Relaxed surfaces of ScHf7N10 (Pm)

Miller indices refer to the conventional cell with roughly a = 7.1 Å, b = 4.5 Å, c = 7.1 Å, beta = 90.0°. A slab's termination, or an adsorbate's site, needn't be the most stable one. Unless it was free, the lattice is the bulk crystal's, which may come from another functional.

A (010) slab (21 Hf, 30 N and 3 Sc atoms), relaxed in r2SCAN with the first 18 atoms held:
54
Lattice="7.1787 0 0 0.0205 7.2449 0 0 0 25.9303" pbc="T T F"
N 0 0.006 11.872
Hf 5.105 0.725 11.872
N 2.773 1.286 11.872
Hf 0.715 2.057 11.872
N 5.882 2.826 11.872
N 1.317 4.441 11.872
Hf 6.453 5.182 11.872
N 4.434 5.975 11.872
Hf 2.123 6.491 11.872
N 4.898 0.866 14.058
Hf 2.866 1.53 14.058
N 0.81 2.316 14.058
Hf 5.62 2.924 14.058
N 3.574 3.563 14.058
Hf 1.567 4.344 14.058
N 6.404 4.913 14.058
Sc 4.344 5.734 14.058
N 2.31 6.404 14.058
N 7.17 0.043 7.3
N 2.783 1.245 7.548
N 4.402 6.032 7.514
Hf 5.061 0.776 7.56
Hf 0.765 2.124 7.562
N 5.943 2.854 7.551
N 1.25 4.453 7.557
Hf 6.407 5.086 7.58
Hf 2.188 6.453 7.567
N 4.923 0.846 9.628
N 0.81 2.285 9.634
N 6.388 4.947 9.638
N 2.289 6.418 9.632
Hf 2.867 1.526 9.698
Hf 5.607 2.929 9.704
N 3.575 3.566 9.727
Hf 1.588 4.334 9.699
Sc 4.343 5.747 9.697
N -0.001 0.003 16.209
Hf 5.105 0.713 16.249
Hf 0.704 2.039 16.239
Hf 2.132 6.491 16.246
N 2.775 1.313 16.294
N 5.85 2.823 16.284
N 1.346 4.445 16.287
Hf 6.449 5.191 16.252
N 4.439 5.955 16.279
N 4.835 0.86 18.361
Hf 2.812 1.46 18.388
N 0.815 2.362 18.35
Hf 5.654 2.882 18.364
Hf 1.497 4.383 18.364
N 6.436 4.846 18.36
Sc 4.403 5.818 18.44
N 2.38 6.418 18.365
N 3.577 3.546 18.665

A (103) slab (35 Hf, 50 N and 5 Sc atoms), relaxed in r2SCAN with the first 18 atoms held:
90
Lattice="4.3721 0 0 0 22.7027 0 0 0 24.5548" pbc="T T F"
N 2.186 11.314 12.082
N 0 22.693 12.096
N 0 4.543 12.204
N 2.186 6.965 12.242
Hf 2.186 9.117 12.155
Hf 2.186 18.132 12.225
N 0 18.338 12.202
Sc 0 20.479 12.216
N 2.186 2.123 12.316
Hf 0 2.392 12.304
Hf 0 6.685 12.251
Hf 0 11.324 12.342
Hf 2.186 13.703 12.294
N 2.186 15.897 12.274
N 0 9.124 12.43
N 0 13.461 12.362
Hf 2.186 22.654 12.366
N 2.186 20.487 12.473
N 0 9.144 7.418
N 2.186 20.481 7.414
Hf 2.186 4.338 7.664
N 0 4.762 7.705
Hf 0 11.569 7.749
Hf 0 15.658 7.677
N 2.186 16.148 7.715
Hf 2.186 0.192 7.758
Sc 0 6.899 7.767
N 2.186 11.223 7.849
N 0 13.64 7.789
N 0 18.299 7.773
Hf 0 20.489 7.82
N 0 22.59 7.819
N 2.186 2.291 7.856
N 2.186 6.942 7.883
Hf 2.186 9.121 7.862
Hf 2.186 18.243 7.858
N 2.186 4.535 9.712
N 0 15.881 9.721
N 2.186 0.151 9.844
N 0 11.546 9.846
Hf 2.186 11.382 9.94
Sc 0 13.683 9.949
N 0 20.454 9.921
Hf 2.186 2.33 9.968
Hf 0 4.498 9.988
N 0 6.683 10.041
Hf 2.186 6.874 9.991
N 2.186 9.099 10.004
Hf 2.186 15.837 10.047
N 2.186 18.049 9.974
Hf 0 18.326 10.024
Hf 0 22.682 9.963
N 0 2.294 10.171
N 2.186 13.691 10.199
N 0 6.779 14.348
N 2.186 18.141 14.367
N 2.186 0.022 14.537
Hf 2.186 2.212 14.513
N 0 11.344 14.472
Hf 0 13.475 14.531
Hf 2.186 15.942 14.475
N 0 2.435 14.561
Sc 0 4.599 14.561
Hf 0 9.219 14.612
N 2.186 13.716 14.568
Hf 0 18.107 14.562
Hf 2.186 20.394 14.58
Hf 2.186 6.77 14.651
N 2.186 8.933 14.702
N 0 20.275 14.738
N 0 15.898 14.793
N 2.186 4.604 14.878
Hf 0 2.208 16.681
N 2.186 2.152 16.741
N 2.186 6.829 16.724
N 0 9.249 16.694
N 0 13.532 16.729
Hf 2.186 13.496 16.691
N 0 18.125 16.682
N 2.186 20.57 16.733
Hf 2.186 22.664 16.655
Hf 2.186 8.986 16.81
Sc 0 11.331 16.845
N 2.186 15.631 16.826
Hf 0 16.065 16.844
Hf 0 20.232 16.792
Hf 2.186 4.765 16.91
N 0 4.281 16.952
N 0 22.689 17.075
N 2.186 11.328 17.171

A (001) slab (14 Hf, 20 N and 2 Sc atoms), relaxed in r2SCAN with the first 14 atoms held:
36
Lattice="4.3721 0 0 0 7.1787 0 0 0 28.9376" pbc="T T F"
N 2.186 5.882 11.837
Hf 0 5.62 11.935
N 0 3.574 12.574
Hf 0 1.567 13.355
N 2.186 1.317 13.452
N 0 6.404 13.924
Hf 2.186 6.453 14.193
Sc 0 4.344 14.745
N 2.186 4.434 14.986
N 0 2.31 15.415
Hf 2.186 2.123 15.502
N 2.186 0.02 16.262
Hf 2.186 5.126 16.981
N 0 4.918 17.123
Sc 0 4.216 7.668
N 2.186 4.269 7.712
N 0 2.332 8.286
Hf 2.186 2.018 8.369
N 2.186 0.099 9.17
Hf 2.186 5.291 9.538
N 0 4.909 9.786
N 2.186 2.726 10.274
Hf 0 2.876 10.543
Hf 2.186 0.72 11.166
N 0 0.837 11.358
N 2.186 2.784 17.535
Hf 0 2.882 17.682
Hf 2.186 0.734 18.257
N 0 0.857 18.598
N 2.186 5.89 19.195
Hf 0 5.487 19.292
N 0 3.514 19.723
Hf 0 1.621 20.485
N 2.186 1.276 20.603
Hf 2.186 6.566 21.156
N 0 6.547 21.273
